Relaxed point defects in ZnAlON (P21/c)

Each is one defect in a periodic cell, named by the atoms that it adds and removes. Nearby atoms may have rearranged, and its site needn't be the most stable one. Unless it was free, the lattice is the bulk crystal's, which may come from another functional.

Be in place of one Al atom (Al23BeN24O24Zn24, charge +1), loosely relaxed in r2SCAN:
96
Lattice="0 10.7814 0 9.5115 0 5.3904 -0.018 5.3907 -10.7377" pbc="T T T"
Be 0.201 6.546 -9.962
Al -0.009 11.804 -9.856
O 1.469 7.063 -9.151
Zn 1.534 9.084 -9.068
O 1.422 12.595 -9.125
Zn 1.418 14.724 -8.965
Zn 1.661 7.049 -7.115
Al 4.746 7.149 -7.117
N 4.637 9.034 -7.072
Zn 1.63 12.491 -7.083
Al 4.692 12.545 -7.149
N 4.595 14.429 -7.101
O 1.687 9.126 -7.036
O 1.656 14.564 -6.993
O 6.244 6.458 -6.365
Zn 6.259 9.826 -6.411
O 6.206 11.889 -6.411
Zn 6.216 15.159 -6.378
Al 3.168 4.471 -6.278
N 3.282 6.351 -6.332
Al 3.168 9.833 -6.289
N 3.244 11.724 -6.347
N 3.032 4.479 -4.394
Zn 6.483 6.251 -4.357
Al 3.172 6.363 -4.435
O 0.082 9.7 -4.354
N 3.043 9.845 -4.387
O 6.415 9.775 -4.351
N 9.438 9.894 -4.394
Al 3.116 11.729 -4.449
Zn 0.056 11.778 -4.385
Zn 6.338 11.918 -4.418
O 6.339 4.188 -4.339
O 0.086 4.347 -4.296
Zn 0.099 6.42 -4.312
N 9.127 4.759 -4.183
N 8.37 6.182 -3.667
O 4.744 6.997 -3.74
Zn 4.671 9.068 -3.699
O 4.605 12.408 -3.7
N 1.667 12.549 -3.657
Al 1.591 3.658 -3.601
Zn 4.595 3.679 -3.635
N 1.734 7.19 -3.605
Al 1.582 9.064 -3.572
N 8.015 12.525 -3.638
Al 7.924 9.483 -3.545
Al 7.807 14.411 -3.506
Al 1.59 1.791 -1.758
Al 8.016 6.899 -1.834
N 7.83 8.842 -1.846
N 1.499 3.675 -1.714
Zn 4.839 7.046 -1.682
Al 1.566 7.195 -1.727
O 4.844 9.106 -1.658
Zn 4.843 12.424 -1.673
Al 7.915 12.493 -1.725
N 7.796 3.579 -1.632
O 4.858 3.718 -1.613
N 1.398 9.09 -1.637
Zn 3.118 4.414 -0.984
Al 0.034 4.482 -0.955
N 6.482 6.289 -0.992
N 0.097 6.366 -0.989
O 3.066 6.491 -1.016
Zn 9.444 9.671 -0.978
Zn 3.095 9.786 -0.997
N 6.474 11.618 -0.998
O 3.079 11.847 -1.046
O 9.404 11.758 -1.047
N 0.148 1.053 -0.906
Al 6.339 4.411 -0.871
Zn 9.419 4.36 -0.911
O 9.471 6.42 -0.944
Al 6.36 9.727 -0.933
Al 6.333 6.345 0.924
Al 6.33 11.679 0.914
Zn 3.249 1.054 0.983
O 3.287 4.371 1.045
N 6.233 4.462 1.005
Zn 3.2 6.458 1.008
O 3.226 9.754 1.045
N 6.232 9.788 0.953
O 7.814 1.606 1.668
N 4.893 1.75 1.715
Zn 7.85 3.682 1.705
O 7.824 7.039 1.673
N 4.858 7.151 1.699
Al 4.737 9.033 1.749
Zn 7.853 9.094 1.735
Al 4.775 3.646 1.775
Zn 8.013 1.721 3.733
O 8.038 3.787 3.741
Zn 7.986 7.125 3.696
O 8.025 9.216 3.782
Al 9.464 10.007 4.514

Be in place of one Al atom (Al23BeN24O24Zn24, charge +3), relaxed in r2SCAN:
96
Lattice="0 10.7814 0 9.5115 0 5.3904 -0.018 5.3907 -10.7377" pbc="T T T"
Be 0.367 6.653 -10.084
Al -0.009 11.79 -9.859
O 1.497 7.082 -9.161
O 1.4 12.6 -9.127
Zn 1.467 14.67 -9.057
Zn 1.555 9.13 -9.046
Zn 1.67 7.08 -7.105
Al 4.757 7.163 -7.08
N 4.653 9.045 -7.06
Zn 1.641 12.538 -7.079
Al 4.683 12.558 -7.138
N 4.59 14.44 -7.102
O 1.629 14.613 -7.067
O 1.69 9.139 -7.029
Zn 6.279 9.811 -6.403
O 6.209 11.891 -6.422
Zn 6.211 15.178 -6.41
Al 3.15 4.483 -6.312
N 3.279 6.361 -6.336
O 6.264 6.462 -6.296
Zn -0.003 9.776 -6.329
Al 3.187 9.85 -6.303
N 3.235 11.741 -6.346
Al 3.118 11.716 -4.453
O 6.323 4.153 -4.354
N 3.01 4.458 -4.43
Al 3.179 6.329 -4.449
N 3.072 9.831 -4.416
N 9.443 9.876 -4.39
Zn 6.279 11.852 -4.436
O 0.069 4.323 -4.346
Zn 6.444 6.185 -4.294
Zn 0.106 6.343 -4.299
O 0.096 9.7 -4.305
O 6.421 9.75 -4.34
Zn 0.064 11.799 -4.35
N 8.574 5.871 -4.014
N 8.996 4.678 -3.947
Zn 4.55 3.658 -3.659
O 4.742 6.965 -3.712
Al 1.637 9.003 -3.653
Zn 4.684 9.044 -3.717
O 4.595 12.401 -3.684
N 1.683 12.546 -3.655
Al 1.577 3.652 -3.625
N 1.727 7.137 -3.644
N 7.97 12.377 -3.573
Al 7.921 9.655 -3.477
Al 7.648 14.221 -3.458
Al 1.642 1.813 -1.783
Al 1.572 7.156 -1.763
N 7.829 9.013 -1.757
N 1.488 3.679 -1.727
Zn 4.783 7.077 -1.664
N 1.508 9.05 -1.736
O 4.863 9.124 -1.674
Zn 4.842 12.477 -1.659
N 7.762 3.554 -1.618
O 4.852 3.758 -1.64
Al 7.91 12.471 -1.636
Al 7.897 7.227 -1.359
Al 0.058 9.997 -1.316
Zn 3.11 4.409 -0.981
Zn 9.395 4.375 -0.964
Al 0.032 4.483 -0.952
N 0.087 6.375 -0.992
O 3.046 6.476 -1.008
O 9.416 6.464 -1.021
Zn 3.135 9.821 -1.03
O 9.426 11.803 -0.995
O 3.092 11.867 -1.027
N 0.193 0.988 -0.948
Al 6.32 4.421 -0.858
N 6.419 6.319 -0.948
Al 6.304 9.821 -0.892
N 6.438 11.678 -0.926
Zn 3.291 1.048 0.998
O 3.298 4.367 1.045
N 6.231 4.446 1.013
Al 6.282 6.312 0.984
Zn 3.187 6.445 1.014
O 3.242 9.758 1.003
N 6.216 9.803 0.98
Al 6.329 11.696 0.975
O 7.824 7.031 1.615
O 7.828 1.591 1.721
Zn 7.845 3.665 1.709
N 4.831 7.151 1.715
Zn 7.836 9.071 1.676
N 4.9 1.749 1.763
Al 4.775 3.637 1.793
Al 4.728 9.03 1.756
O 8.052 3.767 3.745
Zn 7.976 7.104 3.672
Zn 8.009 1.735 3.76
O 8.039 9.214 3.758

Be in place of one Al atom (Al23BeN24O24Zn24, atomic moments summing to 0.7 μB), loosely relaxed in r2SCAN:
96
Lattice="0 10.7814 0 9.5115 0 5.3904 -0.018 5.3907 -10.7377" pbc="T T T"
Be 0.001 6.69 -9.883
O 1.395 7.021 -9.121
Zn 1.517 9.076 -9.073
O 1.456 12.428 -9.079
Zn 1.557 14.498 -9.039
Zn 1.614 7.064 -7.101
Al 4.712 7.155 -7.12
N 4.64 9.044 -7.082
Al 4.719 12.546 -7.114
N 4.638 14.434 -7.079
O 1.694 9.156 -7.036
Zn 1.633 12.483 -7.043
O 1.683 14.557 -7.025
O 6.208 6.474 -6.379
Zn 6.275 9.783 -6.375
O 6.216 11.858 -6.377
Zn 6.265 15.198 -6.374
Al 3.18 4.461 -6.288
N 3.248 6.347 -6.339
Al 3.181 9.85 -6.294
N 3.258 11.742 -6.322
N 3.043 4.434 -4.398
Al 3.143 6.327 -4.442
O 0.114 9.705 -4.36
N 3.065 9.825 -4.402
N 9.4 9.851 -4.381
Al 3.132 11.71 -4.425
Al 9.474 11.732 -4.425
Zn 0.045 11.769 -4.352
N 9.388 14.978 -4.441
O 0.103 4.307 -4.333
O 6.419 4.329 -4.331
Zn 0.058 6.384 -4.343
Zn 6.445 6.409 -4.342
O 6.459 9.695 -4.34
Zn 6.38 11.759 -4.347
Zn 4.671 3.688 -3.687
O 4.652 7.005 -3.715
N 8.112 7.099 -3.665
Zn 4.698 9.073 -3.701
O 4.631 12.401 -3.694
Al 1.595 3.617 -3.594
N 1.691 7.135 -3.642
Al 1.607 9.02 -3.617
Al 7.96 8.997 -3.608
N 1.67 12.507 -3.614
N 8.006 12.528 -3.63
Al 7.858 14.403 -3.561
Al 7.926 7.13 -1.772
Al 1.561 7.176 -1.753
Al 1.555 1.761 -1.709
N 7.809 3.649 -1.687
N 1.48 3.652 -1.702
O 4.864 3.771 -1.652
Zn 4.815 7.095 -1.677
N 7.818 9.023 -1.717
N 1.478 9.07 -1.724
O 4.868 9.162 -1.663
Zn 4.812 12.484 -1.654
Al 7.902 12.542 -1.728
Zn 3.113 4.412 -1.008
Zn 9.442 4.403 -0.974
N 6.45 6.346 -0.965
N 0.102 6.363 -0.969
O 3.055 6.482 -1.018
O 9.396 6.453 -0.981
Zn 3.121 9.801 -1.014
Zn 9.45 9.776 -1.011
N 6.446 11.732 -0.95
O 3.064 11.861 -1.011
O 9.394 11.854 -1
Al 0.025 4.474 -0.925
Al 6.351 4.464 -0.906
Al 6.365 9.841 -0.924
Al 0.022 9.895 -0.948
N 0.109 0.972 -0.837
Al 6.322 6.333 0.933
Al 6.31 11.711 0.946
Zn 3.184 1.022 1.025
O 3.288 4.33 1.025
N 6.238 4.443 0.982
Zn 3.23 6.395 1.018
O 3.293 9.72 1.026
N 6.237 9.825 0.969
O 7.805 1.61 1.704
N 4.844 1.742 1.722
Zn 7.859 3.679 1.702
O 7.811 7.018 1.681
N 4.863 7.137 1.729
Zn 7.87 9.082 1.673
Al 4.777 3.632 1.764
Al 4.783 9.024 1.765
O 8.05 3.766 3.732
Zn 7.983 7.117 3.714
O 8.042 9.195 3.706
Zn 8.003 1.695 3.763

Be in place of one Al atom (Al23BeN24O24Zn24, charge +2, atomic moments summing to 0.7 μB), loosely relaxed in r2SCAN:
96
Lattice="0 10.7814 0 9.5115 0 5.3904 -0.018 5.3907 -10.7377" pbc="T T T"
Be 0.283 6.606 -9.983
Al -0.011 11.81 -9.865
O 1.503 7.076 -9.151
Zn 1.547 9.111 -9.051
O 1.409 12.624 -9.138
Zn 1.475 14.7 -9
Al 4.688 12.548 -7.152
Zn 1.673 7.061 -7.107
Al 4.758 7.156 -7.098
N 4.64 9.038 -7.066
Zn 1.629 12.501 -7.085
N 4.595 14.434 -7.104
O 1.686 9.126 -7.029
O 1.644 14.585 -7.031
Zn 6.265 9.822 -6.416
N 3.239 11.732 -6.351
O 6.203 11.888 -6.419
Zn 6.211 15.17 -6.387
Al 3.163 4.476 -6.291
N 3.288 6.353 -6.333
O 6.26 6.467 -6.314
Al 3.172 9.839 -6.293
Al 3.113 11.727 -4.452
N 3.014 4.47 -4.409
Al 3.163 6.351 -4.443
N 3.05 9.844 -4.396
O 6.417 9.769 -4.352
N 9.445 9.899 -4.39
Zn 0.058 11.773 -4.381
Zn 6.317 11.891 -4.43
O 6.322 4.202 -4.329
O 0.077 4.341 -4.315
Zn 6.418 6.224 -4.313
Zn 0.089 6.398 -4.329
O 0.085 9.694 -4.345
N 9.011 4.831 -4.037
N 8.457 6.107 -3.717
O 4.721 6.998 -3.722
Zn 4.673 9.069 -3.701
O 4.601 12.406 -3.698
N 1.666 12.544 -3.653
Al 1.578 3.652 -3.608
Zn 4.563 3.666 -3.639
N 1.719 7.172 -3.627
Al 1.597 9.044 -3.604
N 7.997 12.492 -3.629
Al 7.924 9.541 -3.53
Al 7.731 14.344 -3.476
Al 1.61 1.797 -1.763
Al 7.972 6.968 -1.768
N 7.829 8.867 -1.842
N 1.492 3.673 -1.717
Zn 4.813 7.051 -1.669
Al 1.564 7.178 -1.748
N 1.44 9.077 -1.668
O 4.855 9.104 -1.663
Zn 4.853 12.433 -1.669
Al 7.915 12.475 -1.7
N 7.778 3.558 -1.618
O 4.852 3.72 -1.62
Zn 3.113 4.405 -0.979
Al 0.035 4.485 -0.954
N 6.462 6.286 -0.995
N 0.091 6.371 -0.995
O 9.454 6.419 -0.993
O 3.051 6.48 -1.017
Zn 9.453 9.682 -0.969
Zn 3.122 9.806 -1.022
Al 0.005 10.003 -1.016
N 6.471 11.619 -0.979
O 9.412 11.756 -1.043
O 3.089 11.856 -1.043
N 0.168 1.034 -0.89
Al 6.326 4.404 -0.861
Zn 9.406 4.354 -0.927
Al 6.353 9.738 -0.922
Al 6.321 6.338 0.932
Al 6.342 11.679 0.933
Zn 3.286 1.065 0.983
O 3.293 4.374 1.048
N 6.235 4.461 1.011
Zn 3.197 6.456 1.004
O 3.246 9.768 1.02
N 6.24 9.787 0.961
O 7.827 1.595 1.695
N 4.914 1.752 1.737
Zn 7.848 3.672 1.709
O 7.821 7.034 1.66
N 4.851 7.155 1.695
Al 4.744 9.034 1.747
Zn 7.856 9.076 1.719
Al 4.779 3.647 1.784
O 8.045 3.776 3.748
Zn 7.976 7.108 3.681
Zn 8.018 1.728 3.751
O 8.034 9.218 3.802

Be in place of one Al atom (Al47BeN48O48Zn48, charge -1), relaxed in r2SCAN:
192
Lattice="-6.317 -5.3907 10.7233 -6.353 -5.3907 -10.752 12.67 -5.3907 0.0287" pbc="T T T"
Zn 3.275 -9.776 -9.713
O -3.061 -6.468 -9.723
O 1.471 -9.169 -9.085
Zn -4.845 -7.033 -9.084
N 4.919 -9.071 -9.04
Al -1.573 -7.151 -8.987
Al 4.739 -9.049 -7.165
Zn 1.642 -9.083 -7.054
Zn 7.944 -9.131 -7.111
Al -1.616 -9.018 -7.127
N -8.037 -7.134 -7.1
N -1.694 -7.131 -7.092
O -4.641 -7.012 -7.033
O 1.688 -7.012 -7.038
O -0.119 -9.703 -6.392
O 6.211 -9.715 -6.36
Zn -6.401 -6.375 -6.415
Zn -0.06 -6.386 -6.386
Al 3.178 -11.712 -6.291
N -3.075 -9.827 -6.339
N 3.27 -9.828 -6.333
Al -3.151 -6.32 -6.303
Al 3.19 -6.332 -6.305
N -3.092 -4.434 -6.343
Al -3.204 -4.444 -4.451
N 3.052 -11.728 -4.399
Zn -6.288 -9.778 -4.373
Al -3.198 -9.845 -4.446
Zn 0.05 -9.785 -4.353
Al 3.139 -9.841 -4.442
O -6.226 -6.466 -4.361
N -3.273 -6.334 -4.41
N 3.061 -6.341 -4.408
O 0.102 -11.853 -4.347
Zn 6.388 -9.785 -4.349
O 0.111 -6.456 -4.349
O 6.444 -6.464 -4.344
Zn 0.041 -4.383 -4.349
Zn -1.652 -12.499 -3.694
O -8.041 -9.154 -3.727
O -1.705 -9.152 -3.71
O 4.631 -9.159 -3.691
N -4.655 -9.035 -3.656
Zn -7.984 -7.083 -3.725
Zn -1.641 -7.079 -3.702
Zn 4.694 -7.094 -3.704
O -1.711 -3.757 -3.707
Al 1.598 -12.541 -3.607
N 1.682 -9.032 -3.646
N 8.011 -9.035 -3.622
Al -4.732 -7.146 -3.626
Al 1.605 -7.146 -3.613
Al 7.935 -7.149 -3.599
N 1.677 -3.64 -3.64
Al -4.779 -9.016 -1.764
Al 1.558 -9.014 -1.752
Al 1.534 -14.405 -1.724
N -4.861 -12.52 -1.738
N 1.479 -12.508 -1.722
O -1.477 -12.385 -1.671
Zn -7.871 -9.08 -1.686
Zn -1.532 -9.074 -1.669
Zn 4.802 -9.074 -1.655
Al 7.889 -9.013 -1.734
N -4.856 -7.129 -1.734
N 1.478 -7.125 -1.722
N 7.813 -7.126 -1.705
O -7.805 -7.007 -1.686
O -1.474 -7.003 -1.666
O 4.862 -7.005 -1.66
Zn -1.528 -3.651 -1.661
Zn 4.8 -3.675 -1.659
Al 1.55 -3.611 -1.744
O -1.463 -1.598 -1.656
O -9.616 -9.697 -1.051
Zn -3.229 -11.774 -1.022
Zn 3.11 -11.775 -1.007
N -6.237 -9.824 -0.977
N 0.1 -9.817 -0.967
O -3.287 -9.701 -1.026
O 3.05 -9.699 -1.009
Zn -3.228 -6.371 -1.025
Zn 3.109 -6.376 -1.01
Zn 9.448 -6.376 -0.985
N 0.096 -4.431 -0.962
N 6.429 -4.432 -0.952
O -3.285 -4.306 -1.025
O 3.048 -4.308 -1.015
N 0.103 -15.188 -0.911
Al -6.316 -11.711 -0.945
Al 0.019 -11.709 -0.929
N 6.434 -9.825 -0.943
Al -6.315 -6.321 -0.946
Al 0.021 -6.315 -0.93
Al 6.354 -6.319 -0.918
Al 0.024 -0.869 -0.869
Be -0.031 -15.25 0.917
N -6.429 -11.738 0.947
Al -6.369 -9.851 0.915
Al -0.023 -9.841 0.927
Al 6.31 -9.85 0.949
N -6.442 -6.347 0.946
Al 6.322 -4.456 0.942
Al -0.02 -4.44 0.932
O -3.038 -11.863 1.006
O 3.272 -11.865 1.025
N -0.098 -11.714 0.958
Zn -9.507 -9.772 0.998
Zn -3.11 -9.799 1.013
Zn 3.219 -9.804 1.032
O -3.056 -6.459 1.013
O 3.285 -6.462 1.026
O 9.613 -6.466 1.046
N -0.104 -6.332 0.962
N 6.232 -6.344 0.975
Zn -3.108 -4.384 1.012
Zn 3.228 -4.388 1.023
N -0.106 -0.899 0.988
O 1.403 -14.591 1.624
Zn 1.5 -12.574 1.623
Zn -4.791 -12.497 1.641
Al -1.53 -12.591 1.72
O -4.872 -9.164 1.654
O 7.802 -9.16 1.687
O 1.47 -9.146 1.664
N -7.836 -9.049 1.695
N -1.483 -9.031 1.714
N 4.851 -9.042 1.735
Al -7.902 -7.16 1.731
Zn -4.808 -7.097 1.654
Al -1.56 -7.145 1.749
Zn 1.527 -7.079 1.672
Zn 7.869 -7.081 1.686
O 1.478 -3.761 1.665
N -1.478 -3.633 1.717
N 4.865 -3.649 1.734
Al 4.775 -7.154 1.764
Al -1.539 -1.726 1.752
N -1.68 -12.542 3.623
Al -7.95 -9.023 3.589
Al -1.607 -9.02 3.606
Al 4.729 -9.022 3.627
N -8.017 -7.136 3.623
N -1.684 -7.132 3.643
Al -1.603 -3.624 3.605
O 1.706 -12.416 3.69
Zn -4.701 -9.084 3.693
Zn 1.638 -9.092 3.697
Zn 7.977 -9.076 3.726
N 4.652 -7.134 3.656
O -4.635 -7.012 3.693
O 1.703 -7.014 3.71
O 8.034 -7.009 3.726
Zn 1.652 -3.673 3.691
Zn -0.044 -11.802 4.325
O -6.455 -9.707 4.333
O -0.116 -9.715 4.339
Zn -6.392 -6.384 4.342
Zn -0.051 -6.381 4.349
O -0.105 -4.314 4.343
Al 3.187 -11.726 4.436
N -3.063 -9.831 4.394
N 3.27 -9.834 4.41
O 6.222 -9.706 4.368
Zn 6.281 -6.38 4.37
Al -3.142 -6.321 4.432
Al 3.196 -6.323 4.445
N -3.059 -4.436 4.399
N 3.074 -11.735 6.333
Al -3.186 -9.844 6.288
Al 3.152 -9.848 6.304
N -3.263 -6.338 6.325
N 3.077 -6.341 6.337
Al -3.187 -4.45 6.294
Zn 0.061 -9.788 6.373
Zn 6.395 -9.785 6.418
O -6.211 -6.461 6.371
O 0.125 -6.459 6.386
O -1.691 -9.154 7.024
O 4.639 -9.163 7.049
Zn -7.963 -7.067 7.041
Zn -1.629 -7.082 7.033
N 1.69 -9.037 7.086
N 8.029 -9.034 7.117
Al 1.618 -7.15 7.123
Al -4.721 -7.14 7.124
Al 1.571 -9.018 8.981
N -4.855 -7.117 9.013
Zn 4.841 -9.087 9.131
O -1.459 -7.002 9.069
O 3.058 -9.703 9.717
Zn -3.223 -6.37 9.724
